Relaxed surfaces of Si6La4Be61 (P321)

Miller indices refer to the conventional cell with roughly a = 4.0 Å, c = 53.7 Å. A slab's termination, or an adsorbate's site, needn't be the most stable one. Unless it was free, the lattice is the bulk crystal's, which may come from another functional.

A (0001) slab with Si2 beyond the crystal's formula (Be61La4Si8), relaxed in r2SCAN:
73
Lattice="3.948 0 0 -1.974 3.4191 0 0 0 69.4187" pbc="T T F"
Si 0 2.279 7.463
Si 1.974 1.14 8.03
La 0 0 10.194
Be 1.974 1.14 12.378
Si 0 2.279 12.402
La 0 0 14.61
Si 1.974 1.14 16.739
Be 0 2.279 16.859
Be -0.661 1.162 18.668
Be 1.299 2.265 18.668
Be -0.637 3.411 18.668
Be 0 0 20.4
Be 1.974 1.14 20.47
Be 0 2.279 20.478
Be -0.657 1.14 22.234
Be 1.316 2.28 22.234
Be -0.658 3.419 22.234
Be 0 0 24.005
Be 1.974 1.14 24.022
Be 0 2.279 24.024
Be 1.317 0 25.8
Be -0.659 1.141 25.8
Be 1.315 2.278 25.8
Be 0 0 27.577
Be 1.974 1.14 27.584
Be 0 2.279 27.585
Be 1.317 0 29.364
Be -0.658 1.14 29.364
Be 1.316 2.279 29.364
Be 0 0 31.144
Be 1.974 1.14 31.147
Be 0 2.279 31.147
Be 1.317 0 32.928
Be -0.658 1.14 32.928
Be 1.316 2.279 32.928
Be 0 0 34.709
Be 1.974 1.14 34.709
Be 0 2.279 34.71
Be 1.317 0 36.491
Be -0.658 1.14 36.491
Be 1.316 2.279 36.491
Be 0 0 38.274
Be 1.974 1.14 38.272
Be 0 2.279 38.272
Be 1.317 0 40.055
Be -0.658 1.14 40.055
Be 1.316 2.279 40.055
Be 0 0 41.841
Be 1.974 1.14 41.834
Be 0 2.279 41.834
Be 1.317 0 43.618
Be -0.659 1.141 43.618
Be 1.315 2.278 43.618
Be 0 0 45.414
Be 1.974 1.14 45.395
Be 0 2.279 45.397
Be 1.316 0 47.184
Be 3.29 1.139 47.184
Be 1.317 2.279 47.184
Be 1.974 1.14 48.941
Be 0 2.279 48.949
Be 0 0 49.019
Be 1.337 0.008 50.751
Be 3.273 1.154 50.751
Be 1.313 2.257 50.751
Be 1.974 1.14 52.559
Si 0 2.279 52.68
La 0 0 54.809
Si 1.974 1.14 57.017
Be 0 2.279 57.04
La 0 0 59.225
Si 0 2.279 61.389
Si 1.974 1.14 61.956

A (0001) slab with Be59La2Si6 beyond the crystal's formula (Be120La6Si12), relaxed in r2SCAN:
138
Lattice="3.948 0 0 -1.974 3.4191 0 0 0 113.9257" pbc="T T F"
Si 0 2.279 7.243
Si 1.974 1.14 7.857
La 0 0 10.007
Si 1.974 1.14 12.147
Be 0 2.279 12.28
Be -0.663 1.163 14.106
Be 1.298 2.263 14.106
Be -0.635 3.411 14.106
Be 0 0 15.847
Be 1.974 1.14 15.911
Be 0 2.279 15.924
Be -0.656 1.138 17.682
Be 1.317 2.282 17.682
Be -0.661 3.418 17.682
Be 0 0 19.457
Be 1.974 1.14 19.47
Be 0 2.279 19.473
Be 1.317 0 21.251
Be -0.658 1.14 21.251
Be 1.315 2.279 21.251
Be 0 0 23.03
Be 1.974 1.14 23.036
Be 0 2.279 23.037
Be 1.317 0 24.817
Be -0.658 1.14 24.817
Be 1.316 2.279 24.817
Be 0 0 26.598
Be 1.974 1.14 26.6
Be 0 2.279 26.6
Be 1.317 0 28.382
Be -0.658 1.14 28.382
Be 1.316 2.279 28.382
Be 0 0 30.164
Be 1.974 1.14 30.164
Be 0 2.279 30.164
Be 1.317 0 31.946
Be -0.658 1.14 31.946
Be 1.316 2.279 31.946
Be 0 0 33.731
Be 1.974 1.14 33.728
Be 0 2.279 33.728
Be 1.317 0 35.511
Be -0.658 1.14 35.511
Be 1.316 2.279 35.511
Be 0 0 37.298
Be 1.974 1.14 37.291
Be 0 2.279 37.291
Be 1.317 0 39.076
Be -0.659 1.141 39.076
Be 1.315 2.278 39.076
Be 0 0 40.871
Be 1.974 1.14 40.852
Be 0 2.279 40.855
Be 1.316 0.001 42.642
Be 3.29 1.139 42.642
Be 1.317 2.279 42.642
Be 1.974 1.14 44.399
Be 0 2.279 44.407
Be 0 0 44.477
Be 1.338 0.008 46.209
Be 3.272 1.155 46.209
Be 1.312 2.256 46.209
Be 1.974 1.14 48.017
Si 0 2.279 48.138
La 0 0 50.266
Si 1.974 1.14 52.483
Be 0 2.279 52.461
La 0 0 54.71
Si 0 2.279 56.862
Si 1.974 1.14 57.064
La 0 0 59.216
Si 0 2.279 61.443
Be 1.974 1.14 61.464
La 0 0 63.659
Si 1.974 1.14 65.788
Be 0 2.279 65.909
Be -0.662 1.163 67.717
Be 1.298 2.264 67.717
Be -0.636 3.411 67.717
Be 0 0 69.449
Be 1.974 1.14 69.519
Be 0 2.279 69.527
Be -0.657 1.14 71.283
Be 1.316 2.28 71.283
Be -0.658 3.418 71.283
Be 0 0 73.054
Be 1.974 1.14 73.071
Be 0 2.279 73.074
Be 1.317 0 74.85
Be -0.659 1.141 74.85
Be 1.315 2.278 74.85
Be 0 0 76.627
Be 1.974 1.14 76.634
Be 0 2.279 76.635
Be 1.317 0 78.415
Be -0.658 1.14 78.415
Be 1.316 2.279 78.415
Be 0 0 80.195
Be 1.974 1.14 80.198
Be 0 2.279 80.198
Be 1.317 0 81.979
Be -0.658 1.14 81.979
Be 1.316 2.279 81.979
Be 0 0 83.761
Be 1.974 1.14 83.761
Be 0 2.279 83.762
Be 1.317 0 85.544
Be -0.658 1.14 85.544
Be 1.316 2.279 85.544
Be 0 0 87.328
Be 1.974 1.14 87.325
Be 0 2.279 87.326
Be 1.317 0 89.109
Be -0.658 1.14 89.109
Be 1.316 2.279 89.109
Be 0 0 90.895
Be 1.974 1.14 90.889
Be 0 2.279 90.89
Be 1.317 0 92.675
Be -0.659 1.14 92.675
Be 1.316 2.279 92.675
Be 0 0 94.469
Be 1.974 1.14 94.452
Be 0 2.279 94.456
Be 1.313 0.001 96.244
Be 3.291 1.137 96.244
Be 1.318 2.282 96.244
Be 1.974 1.14 98.002
Be 0 2.279 98.015
Be 0 0 98.078
Be 1.339 0.008 99.82
Be 3.272 1.156 99.82
Be 1.311 2.256 99.82
Be 1.974 1.14 101.645
Si 0 2.279 101.779
La 0 0 103.919
Si 0 2.279 106.069
Si 1.974 1.14 106.682

A (0001) slab with Be57 beyond the crystal's formula (Be118La4Si6), relaxed in r2SCAN:
128
Lattice="3.948 0 0 -1.974 3.4191 0 0 0 101.3789" pbc="T T F"
Be 1.316 0 7.782
Be -0.658 1.139 7.782
Be 1.316 2.279 7.782
Be 0 0 9.606
Be 1.974 1.14 9.605
Be 0 2.279 9.605
Be 1.316 0 11.403
Be -0.658 1.14 11.403
Be 1.316 2.279 11.403
Be 0 0 13.195
Be 1.974 1.14 13.194
Be 0 2.279 13.194
Be 1.316 0 14.979
Be -0.658 1.14 14.979
Be 1.316 2.279 14.979
Be 0 0 16.764
Be 1.974 1.14 16.763
Be 0 2.279 16.763
Be 1.316 0 18.547
Be -0.658 1.14 18.547
Be 1.316 2.279 18.547
Be 0 0 20.33
Be 1.974 1.14 20.329
Be 0 2.279 20.329
Be 1.316 0 22.112
Be -0.658 1.14 22.112
Be 1.316 2.279 22.112
Be 0 0 23.896
Be 1.974 1.14 23.894
Be 0 2.279 23.894
Be 1.316 0 25.677
Be -0.658 1.14 25.677
Be 1.316 2.279 25.677
Be 0 0 27.462
Be 1.974 1.14 27.458
Be 0 2.279 27.459
Be 1.317 0 29.242
Be -0.658 1.14 29.242
Be 1.316 2.279 29.242
Be 0 0 31.03
Be 1.974 1.14 31.021
Be 0 2.279 31.022
Be 1.317 0 32.807
Be -0.659 1.141 32.807
Be 1.316 2.278 32.807
Be 0 0 34.602
Be 1.974 1.14 34.583
Be 0 2.279 34.585
Be 1.316 0.001 36.373
Be 3.289 1.139 36.373
Be 1.317 2.279 36.373
Be 1.974 1.14 38.129
Be 0 2.279 38.137
Be 0 0 38.208
Be 1.338 0.008 39.939
Be 3.272 1.155 39.939
Be 1.312 2.256 39.939
Be 1.974 1.14 41.746
Si 0 2.279 41.867
La 0 0 43.995
Si 1.974 1.14 46.211
Be 0 2.279 46.19
La 0 0 48.439
Si 0 2.279 50.59
Si 1.974 1.14 50.789
La 0 0 52.94
Be 1.974 1.14 55.189
Si 0 2.279 55.168
La 0 0 57.384
Si 1.974 1.14 59.512
Be 0 2.279 59.633
Be -0.662 1.163 61.44
Be 1.298 2.264 61.44
Be -0.636 3.411 61.44
Be 0 0 63.171
Be 1.974 1.14 63.242
Be 0 2.279 63.25
Be -0.657 1.14 65.006
Be 1.315 2.28 65.006
Be -0.658 3.418 65.006
Be 0 0 66.777
Be 1.974 1.14 66.794
Be 0 2.279 66.796
Be 1.317 0 68.572
Be -0.658 1.141 68.572
Be 1.315 2.278 68.572
Be 0 0 70.349
Be 1.974 1.14 70.357
Be 0 2.279 70.358
Be 1.317 0 72.137
Be -0.658 1.14 72.137
Be 1.316 2.279 72.137
Be 0 0 73.917
Be 1.974 1.14 73.92
Be 0 2.279 73.921
Be 1.316 0 75.702
Be -0.658 1.14 75.702
Be 1.316 2.279 75.702
Be 0 0 77.483
Be 1.974 1.14 77.485
Be 0 2.279 77.485
Be 1.316 0 79.267
Be -0.658 1.14 79.267
Be 1.316 2.279 79.267
Be 0 0 81.048
Be 1.974 1.14 81.05
Be 0 2.279 81.05
Be 1.316 0 82.832
Be -0.658 1.14 82.832
Be 1.316 2.279 82.832
Be 0 0 84.615
Be 1.974 1.14 84.616
Be 0 2.279 84.616
Be 1.316 0 86.4
Be -0.658 1.14 86.4
Be 1.316 2.279 86.4
Be 0 0 88.184
Be 1.974 1.14 88.185
Be 0 2.279 88.185
Be 1.316 0 89.976
Be -0.658 1.14 89.976
Be 1.316 2.279 89.976
Be 0 0 91.773
Be 1.974 1.14 91.774
Be 0 2.279 91.773
Be 1.316 0 93.597
Be -0.658 1.14 93.597
Be 1.316 2.28 93.597

A (0001) slab with Be2La4Si4 beyond the crystal's formula (Be63La8Si10), relaxed in r2SCAN:
81
Lattice="3.948 0 0 -1.974 3.4191 0 0 0 82.6444" pbc="T T F"
La 0 0 7.941
Si 1.974 1.14 10.045
Be 0 2.279 9.956
La 0 0 12.278
Si 0 2.279 14.425
Si 1.974 1.14 14.633
La 0 0 16.781
Be 1.974 1.14 19.028
Si 0 2.279 19.009
La 0 0 21.225
Si 1.974 1.14 23.351
Be 0 2.279 23.471
Be -0.662 1.163 25.279
Be 1.298 2.264 25.279
Be -0.636 3.411 25.279
Be 0 0 27.011
Be 1.974 1.14 27.081
Be 0 2.279 27.089
Be -0.657 1.14 28.845
Be 1.316 2.28 28.845
Be -0.658 3.419 28.845
Be 0 0 30.616
Be 1.974 1.14 30.633
Be 0 2.279 30.635
Be 1.317 0 32.411
Be -0.659 1.141 32.411
Be 1.315 2.278 32.411
Be 0 0 34.189
Be 1.974 1.14 34.195
Be 0 2.279 34.197
Be 1.317 0 35.976
Be -0.658 1.14 35.976
Be 1.316 2.279 35.976
Be 0 0 37.756
Be 1.974 1.14 37.759
Be 0 2.279 37.759
Be 1.317 0 39.54
Be -0.658 1.14 39.54
Be 1.316 2.279 39.54
Be 0 0 41.322
Be 1.974 1.14 41.322
Be 0 2.279 41.322
Be 1.317 0 43.104
Be -0.658 1.14 43.104
Be 1.316 2.279 43.104
Be 0 0 44.888
Be 1.974 1.14 44.885
Be 0 2.279 44.886
Be 1.317 0 46.669
Be -0.658 1.14 46.669
Be 1.316 2.279 46.669
Be 1.974 1.14 48.448
Be 0 2.279 48.449
Be 0 0 48.456
Be 1.317 0 50.233
Be -0.659 1.141 50.233
Be 1.315 2.278 50.233
Be 0 0 52.029
Be 1.974 1.14 52.009
Be 0 2.279 52.012
Be 1.316 0.001 53.8
Be 3.29 1.139 53.8
Be 1.317 2.279 53.8
Be 0 0 55.634
Be 1.974 1.14 55.556
Be 0 2.279 55.564
Be 1.338 0.008 57.365
Be 3.272 1.155 57.365
Be 1.312 2.256 57.365
Be 1.974 1.14 59.173
Si 0 2.279 59.293
La 0 0 61.419
Si 1.974 1.14 63.635
Be 0 2.279 63.617
La 0 0 65.863
Si 0 2.279 68.011
Si 1.974 1.14 68.219
La 0 0 70.366
Si 0 2.279 72.6
Be 1.974 1.14 72.688
La 0 0 74.704
